Relaxed structures: Pm-3m RuAl(100) on Fm-3m NaCl(100)

9 cells of RuAl(100) on 5 of NaCl(100), with [001] along [01-3]; the film is strained by −1.8% and −1.8% in the plane and +1.9% along its normal. The learned potential PET-MAD placed the film on the substrate, for up to three pairs of terminations. DFT then relaxed up to 6 Å on each side of the interface, with the rest of the substrate held and the rest of the film rigid, and the same atoms of each slab alone.

The interface (36 Al, 35 Cl, 35 Na and 36 Ru atoms), relaxed in r2SCAN+rVV10:
142
Lattice="3.9255 7.8509 0 -7.8509 3.9255 0 0 0 43.2" pbc="T T F"
Cl -1.96 1.96 6.833
Cl -5.885 5.886 6.833
Cl -1.96 5.886 6.833
Cl 1.966 5.886 6.833
Cl -1.96 9.811 6.833
Na -7.848 3.925 6.939
Na -3.922 3.925 6.939
Na 0.003 3.924 6.939
Na -3.922 7.85 6.939
Na 0.003 7.85 6.939
Na -1.952 1.968 9.647
Na -5.877 5.893 9.647
Na -1.952 5.893 9.647
Na 1.974 5.893 9.647
Na -1.952 9.819 9.647
Cl -7.848 3.925 9.678
Cl -3.923 3.925 9.678
Cl 0.002 3.925 9.678
Cl -3.923 7.85 9.678
Cl 0.003 7.85 9.678
Na 0 0 12.445
Cl -1.963 1.963 12.445
Na -3.926 3.925 12.445
Na 0 3.925 12.445
Cl -5.888 5.888 12.445
Cl -1.963 5.888 12.445
Cl 1.963 5.888 12.445
Na -3.925 7.851 12.445
Na 0 7.851 12.445
Cl -1.963 9.814 12.445
Cl 0 0 15.221
Na -1.963 1.963 15.221
Cl -3.926 3.925 15.221
Cl 0 3.925 15.221
Na -5.888 5.888 15.221
Na -1.963 5.888 15.221
Na 1.963 5.888 15.221
Cl -3.925 7.851 15.221
Cl 0 7.851 15.221
Na -1.963 9.814 15.221
Na 0 0 17.997
Cl -1.963 1.963 17.997
Na -3.926 3.925 17.997
Na 0 3.925 17.997
Cl -5.888 5.888 17.997
Cl -1.963 5.888 17.997
Cl 1.963 5.888 17.997
Na -3.925 7.851 17.997
Na 0 7.851 17.997
Cl -1.963 9.814 17.997
Na -1.966 1.96 20.737
Cl -7.842 3.921 20.761
Cl -3.942 3.924 20.76
Cl -0.003 3.936 20.761
Na -5.895 5.896 20.767
Na -1.978 5.883 20.765
Na 1.97 5.889 20.766
Cl -3.931 7.848 20.811
Cl -0.004 7.835 20.76
Na -1.964 9.8 20.765
Cl -1.968 1.959 23.489
Na -3.881 3.948 23.502
Na 0.019 3.872 23.503
Na 3.868 7.819 23.503
Na -0.033 7.9 23.502
Cl -1.997 5.83 23.581
Cl -5.952 5.908 23.585
Cl 1.978 5.942 23.585
Na -3.933 7.847 23.62
Cl -1.913 9.785 23.58
Ru -1.966 1.963 26.022
Ru -3.11 5.891 26.061
Ru -5.886 7.033 26.063
Ru 0.766 6.995 26.149
Ru -1.976 8.662 26.063
Ru -4.745 9.797 26.064
Ru -4.776 3.149 26.152
Ru -7.005 4.689 26.15
Ru -0.77 4.763 26.157
Al -0.065 2.667 27.532
Al -2.679 3.858 27.531
Al -3.929 7.843 27.516
Al 2.671 7.909 27.527
Al 0.061 9.094 27.528
Al 1.315 5.099 27.607
Al -5.106 5.239 27.604
Al -1.321 6.668 27.604
Al -2.752 10.454 27.604
Ru -4.6 3.23 29.047
Ru -7.183 4.609 29.049
Ru -0.693 4.59 29.049
Ru 0.686 7.175 29.049
Ru -1.966 1.957 29.066
Ru -3.242 5.888 29.071
Ru -5.886 7.158 29.071
Ru -1.971 8.533 29.069
Ru -4.616 9.803 29.07
Al -0.01 2.625 30.576
Al -2.634 3.913 30.576
Al -5.221 5.214 30.578
Al 1.291 5.212 30.578
Al -1.298 6.553 30.578
Al -3.929 7.846 30.57
Al 2.628 7.852 30.576
Al 0.003 9.14 30.576
Al -2.636 10.476 30.578
Ru -1.966 1.957 32.079
Ru -4.583 3.266 32.079
Ru -7.2 4.574 32.079
Ru -0.657 4.574 32.079
Ru -3.274 5.883 32.079
Ru -5.891 7.191 32.079
Ru 0.651 7.191 32.079
Ru -1.966 8.5 32.079
Ru -4.583 9.808 32.079
Al -0.003 2.611 33.556
Al -2.62 3.92 33.556
Al -5.237 5.228 33.556
Al 1.306 5.228 33.556
Al -1.311 6.537 33.556
Al -3.928 7.845 33.556
Al 2.614 7.845 33.556
Al -0.003 9.154 33.556
Al -2.62 10.462 33.556
Ru -1.965 1.957 35.11
Ru -4.582 3.265 35.11
Ru -7.199 4.574 35.11
Ru -0.657 4.574 35.11
Ru -3.274 5.882 35.11
Ru -5.891 7.191 35.11
Ru 0.652 7.191 35.11
Ru -1.965 8.499 35.11
Ru -4.582 9.808 35.11
Al -0.001 2.614 36.424
Al -2.618 3.923 36.424
Al -5.235 5.231 36.424
Al 1.307 5.231 36.424
Al -1.31 6.54 36.424
Al -3.927 7.848 36.424
Al 2.616 7.848 36.424
Al -0.001 9.157 36.424
Al -2.618 10.465 36.424

The strained slab of Pm-3m RuAl(100) alone (36 Al and 36 Ru atoms), relaxed in r2SCAN+rVV10:
72
Lattice="3.9255 7.8509 0 -7.8509 3.9255 0 0 0 24" pbc="T T F"
Ru -1.93 2.049 6.872
Ru -4.591 3.219 6.887
Ru -7.236 4.543 6.887
Ru -0.696 4.509 6.897
Ru -3.289 5.862 6.864
Ru -5.911 7.166 6.862
Ru 0.643 7.177 6.871
Ru -1.874 8.55 6.876
Ru -4.608 9.922 6.875
Al -5.248 5.216 8.315
Al 1.298 5.217 8.304
Al -1.321 6.53 8.304
Al -3.923 7.876 8.253
Al 2.583 7.896 8.344
Al 0.046 9.16 8.344
Al -2.624 10.467 8.344
Al 0.017 2.597 8.356
Al -2.653 3.934 8.357
Ru -1.962 1.978 9.847
Ru -4.591 3.266 9.831
Ru -7.203 4.573 9.831
Ru -0.66 4.58 9.813
Ru -3.289 5.907 9.808
Ru -5.873 7.198 9.81
Ru 0.644 7.185 9.821
Ru -1.965 8.499 9.801
Ru -4.594 9.814 9.802
Al 0.008 2.623 11.335
Al -2.627 3.941 11.335
Al -5.239 5.234 11.335
Al 1.304 5.228 11.331
Al -1.32 6.541 11.33
Al 2.608 7.847 11.334
Al -3.926 7.862 11.332
Al -0.008 9.153 11.334
Al -2.628 10.459 11.333
Ru -1.968 1.963 12.83
Ru -4.585 3.272 12.83
Ru -7.202 4.58 12.83
Ru -0.66 4.58 12.83
Ru -3.277 5.889 12.83
Ru -5.894 7.197 12.83
Ru 0.649 7.197 12.83
Ru -1.968 8.506 12.83
Ru -4.585 9.814 12.83
Al -0.005 2.618 14.307
Al -2.622 3.926 14.307
Al -5.239 5.235 14.307
Al 1.303 5.235 14.307
Al -1.314 6.543 14.307
Al -3.931 7.851 14.307
Al 2.612 7.851 14.307
Al -0.005 9.16 14.307
Al -2.622 10.469 14.307
Ru -1.968 1.963 15.861
Ru -4.585 3.272 15.861
Ru -7.202 4.58 15.861
Ru -0.659 4.58 15.861
Ru -3.276 5.888 15.861
Ru -5.893 7.197 15.861
Ru 0.649 7.197 15.861
Ru -1.968 8.505 15.861
Ru -4.585 9.814 15.861
Al -0.004 2.621 17.175
Al -2.621 3.929 17.175
Al -5.238 5.238 17.175
Al 1.305 5.238 17.175
Al -1.312 6.546 17.175
Al -3.929 7.855 17.175
Al 2.613 7.855 17.175
Al -0.004 9.163 17.175
Al -2.621 10.472 17.175

The interface (36 Al, 35 Cl, 35 Na and 36 Ru atoms), relaxed in r2SCAN+rVV10:
142
Lattice="3.9255 7.8509 0 -7.8509 3.9255 0 0 0 43.2" pbc="T T F"
Cl -1.96 1.96 6.582
Cl -5.885 5.886 6.582
Cl -1.96 5.886 6.582
Cl 1.966 5.886 6.582
Cl -1.96 9.811 6.582
Na -7.848 3.925 6.689
Na -3.922 3.925 6.689
Na 0.003 3.924 6.689
Na -3.922 7.85 6.689
Na 0.003 7.85 6.689
Na -1.952 1.968 9.396
Cl -7.848 3.925 9.427
Cl -3.923 3.925 9.427
Cl 0.002 3.925 9.427
Na -5.877 5.893 9.396
Na -1.952 5.893 9.396
Na 1.974 5.893 9.396
Cl -3.923 7.85 9.427
Cl 0.003 7.85 9.427
Na -1.952 9.819 9.396
Na 0 0 12.194
Cl -1.963 1.963 12.194
Na -3.926 3.925 12.194
Na 0 3.925 12.194
Cl -5.888 5.888 12.194
Cl -1.963 5.888 12.194
Cl 1.963 5.888 12.194
Na -3.925 7.851 12.194
Na 0 7.851 12.194
Cl -1.963 9.814 12.194
Cl 0 0 14.97
Na -1.963 1.963 14.97
Cl -3.926 3.925 14.97
Cl 0 3.925 14.97
Na -5.888 5.888 14.97
Na -1.963 5.888 14.97
Na 1.963 5.888 14.97
Cl -3.925 7.851 14.97
Cl 0 7.851 14.97
Na -1.963 9.814 14.97
Na 0 0 17.746
Cl -1.963 1.963 17.746
Na -3.926 3.925 17.746
Na 0 3.925 17.746
Cl -5.888 5.888 17.746
Cl -1.963 5.888 17.746
Cl 1.963 5.888 17.746
Na -3.925 7.851 17.746
Na 0 7.851 17.746
Cl -1.963 9.814 17.746
Na -1.975 1.958 20.517
Cl -3.932 3.925 20.511
Cl -0.002 3.921 20.506
Na -5.894 5.876 20.52
Na -1.973 5.885 20.529
Na 1.946 5.887 20.531
Cl -0.01 7.84 20.515
Cl 3.909 7.84 20.512
Cl -3.944 7.856 20.505
Na -1.967 9.813 20.522
Cl -1.974 1.94 23.25
Na -3.953 3.906 23.308
Na -0.029 3.923 23.261
Cl -5.88 5.881 23.312
Cl -1.977 5.886 23.286
Na -3.939 7.832 23.253
Na -0.005 7.852 23.305
Na 3.917 7.851 23.281
Cl -1.997 9.825 23.269
Cl 1.926 5.868 23.375
Al 1.406 5.725 26.528
Al 0.067 3.116 26.607
Al -2.511 4.429 26.585
Al -5.159 5.768 26.555
Al -1.259 7.055 26.581
Al -3.829 8.358 26.614
Al 2.707 8.384 26.588
Al 0.087 9.666 26.583
Al -2.549 10.949 26.577
Ru -4.5 3.784 27.799
Ru -0.564 5.093 27.85
Ru 0.736 7.696 27.803
Ru -1.885 2.471 27.909
Ru -7.109 5.083 27.858
Ru -3.194 6.389 27.876
Ru -5.808 7.708 27.861
Ru -1.876 9.013 27.898
Ru -4.504 10.324 27.857
Al 0.086 3.127 29.429
Al -2.538 4.436 29.425
Al -5.154 5.737 29.421
Al 1.389 5.747 29.416
Al -1.22 7.046 29.423
Al -3.849 8.359 29.432
Al 2.695 8.352 29.424
Al 0.081 9.666 29.423
Al -2.532 10.98 29.422
Ru -1.882 2.47 30.938
Ru -4.499 3.779 30.927
Ru -7.115 5.086 30.932
Ru -0.572 5.088 30.932
Ru -3.19 6.395 30.934
Ru -5.808 7.705 30.934
Ru 0.736 7.703 30.928
Ru -1.881 9.013 30.936
Ru -4.5 10.322 30.932
Al 0.081 3.124 32.429
Al -2.536 4.433 32.429
Al -5.153 5.741 32.429
Al 1.389 5.741 32.429
Al -1.228 7.05 32.429
Al -3.845 8.358 32.429
Al 2.698 8.358 32.429
Al 0.081 9.667 32.429
Al -2.536 10.975 32.429
Ru -1.88 2.471 33.938
Ru -4.497 3.779 33.938
Ru -7.114 5.088 33.938
Ru -0.572 5.087 33.938
Ru -3.189 6.396 33.938
Ru -5.806 7.704 33.938
Ru 0.737 7.704 33.938
Ru -1.88 9.013 33.938
Ru -4.497 10.322 33.938
Al 0.083 3.125 35.431
Al -2.534 4.433 35.431
Al -5.151 5.742 35.431
Al 1.392 5.742 35.431
Al -1.225 7.05 35.431
Al -3.842 8.359 35.431
Al 2.7 8.359 35.431
Al 0.083 9.667 35.431
Al -2.534 10.976 35.431
Ru -1.879 2.472 36.869
Ru -4.496 3.78 36.869
Ru -7.113 5.089 36.869
Ru -0.57 5.089 36.869
Ru -3.187 6.397 36.869
Ru -5.804 7.706 36.869
Ru 0.738 7.706 36.869
Ru -1.879 9.014 36.869
Ru -4.496 10.322 36.869

The strained slab of Pm-3m RuAl(100) alone (36 Al and 36 Ru atoms), relaxed in r2SCAN+rVV10:
72
Lattice="3.9255 7.8509 0 -7.8509 3.9255 0 0 0 24" pbc="T T F"
Al 0.043 3.115 6.853
Al -2.574 4.423 6.853
Al -5.191 5.732 6.853
Al 1.351 5.732 6.853
Al -1.266 7.04 6.853
Al -3.883 8.348 6.853
Al 2.66 8.349 6.853
Al 0.043 9.657 6.853
Al -2.574 10.965 6.853
Ru -1.92 2.46 8.129
Ru -4.537 3.769 8.129
Ru -7.154 5.077 8.129
Ru -0.612 5.077 8.129
Ru -3.229 6.386 8.129
Ru -5.846 7.694 8.129
Ru 0.697 7.694 8.129
Ru -1.92 9.003 8.129
Ru -4.537 10.311 8.129
Al 0.043 3.115 9.696
Al -2.574 4.423 9.696
Al -5.191 5.731 9.696
Al 1.351 5.731 9.696
Al -1.266 7.04 9.696
Al -3.883 8.348 9.696
Al 2.66 8.348 9.696
Al 0.043 9.657 9.696
Al -2.574 10.965 9.696
Ru -1.92 2.46 11.205
Ru -4.537 3.769 11.205
Ru -7.154 5.077 11.205
Ru -0.612 5.077 11.205
Ru -3.229 6.386 11.205
Ru -5.846 7.694 11.205
Ru 0.697 7.694 11.205
Ru -1.92 9.003 11.205
Ru -4.537 10.311 11.205
Al 0.042 3.114 12.701
Al -2.575 4.423 12.701
Al -5.192 5.731 12.701
Al 1.351 5.731 12.701
Al -1.266 7.04 12.701
Al -3.883 8.348 12.701
Al 2.659 8.348 12.701
Al 0.042 9.657 12.701
Al -2.575 10.965 12.701
Ru -1.919 2.461 14.21
Ru -4.536 3.769 14.21
Ru -7.152 5.078 14.21
Ru -0.61 5.078 14.21
Ru -3.227 6.386 14.21
Ru -5.844 7.695 14.21
Ru 0.699 7.695 14.21
Ru -1.919 9.003 14.21
Ru -4.535 10.312 14.21
Al 0.045 3.115 15.704
Al -2.572 4.423 15.704
Al -5.189 5.732 15.704
Al 1.353 5.732 15.704
Al -1.264 7.04 15.704
Al -3.881 8.349 15.704
Al 2.662 8.349 15.704
Al 0.045 9.658 15.704
Al -2.572 10.966 15.704
Ru -1.917 2.462 17.141
Ru -4.534 3.77 17.141
Ru -7.151 5.079 17.141
Ru -0.609 5.079 17.141
Ru -3.226 6.387 17.141
Ru -5.843 7.696 17.141
Ru 0.7 7.696 17.141
Ru -1.917 9.004 17.141
Ru -4.534 10.313 17.141
